Relaxed structures: Fm-3m Au(110) on Fm-3m Fe3Al(110)

2 cells of Au(110) on 1 of Fe3Al(110), with [001] along [1-10]; the film is strained by −1.0% and −1.0% in the plane and +1.7% along its normal. The learned potential PET-MAD placed the film on the substrate, for up to three pairs of terminations. DFT then relaxed up to 6 Å on each side of the interface, with the rest of the substrate held and the rest of the film rigid, and the same atoms of each slab alone.

The interface (Al6Au16Fe18), relaxed in r2SCAN+rVV10:
40
Lattice="4.0691 0 0 0 5.7546 0 0 0 35.84" pbc="T T F"
Al 2.035 0 6.634
Fe 0 1.439 6.634
Fe 2.035 2.877 6.634
Fe 0 4.316 6.634
Fe 0 0 8.669
Fe 2.035 1.439 8.669
Al 0 2.877 8.669
Fe 2.035 4.316 8.669
Al 2.035 0 10.703
Fe 0 1.439 10.703
Fe 2.035 2.877 10.703
Fe 0 4.316 10.703
Fe 2.03 1.459 12.703
Fe 2.03 4.297 12.703
Fe 4.066 0.001 12.766
Al 4.065 2.878 12.811
Al 2.03 0.001 14.649
Fe 2.027 2.879 14.715
Fe 4.064 1.458 14.914
Fe 4.064 4.299 14.915
Fe 2.043 1.449 16.66
Fe 2.043 4.307 16.659
Fe 0.012 0.001 16.874
Al 0.01 2.879 17.14
Au 2.046 5.754 18.84
Au 2.045 2.877 18.894
Au 0.012 1.428 20.322
Au 0.012 4.319 20.322
Au 2.047 2.87 21.828
Au 2.047 5.748 21.815
Au 0.013 1.427 23.295
Au 0.013 4.308 23.295
Au 2.047 2.867 24.772
Au 2.047 5.745 24.772
Au 0.011 1.429 26.219
Au 0.011 4.307 26.219
Au 2.047 2.865 27.803
Au 2.047 5.743 27.803
Au 0.015 1.426 29.11
Au 0.015 4.303 29.11

The strained slab of Fm-3m Au(110) alone (Au16), relaxed in r2SCAN+rVV10:
16
Lattice="4.0691 0 0 0 5.7546 0 0 0 24" pbc="T T F"
Au 2.043 2.867 6.951
Au 2.043 5.744 6.951
Au 0.009 1.428 8.252
Au 0.009 4.306 8.252
Au 2.043 2.867 9.824
Au 2.043 5.744 9.824
Au 0.008 1.428 11.25
Au 0.008 4.306 11.25
Au 2.042 2.867 12.753
Au 2.042 5.744 12.753
Au 0.006 1.429 14.2
Au 0.006 4.306 14.2
Au 2.042 2.865 15.785
Au 2.042 5.742 15.785
Au 0.011 1.426 17.091
Au 0.011 4.303 17.091
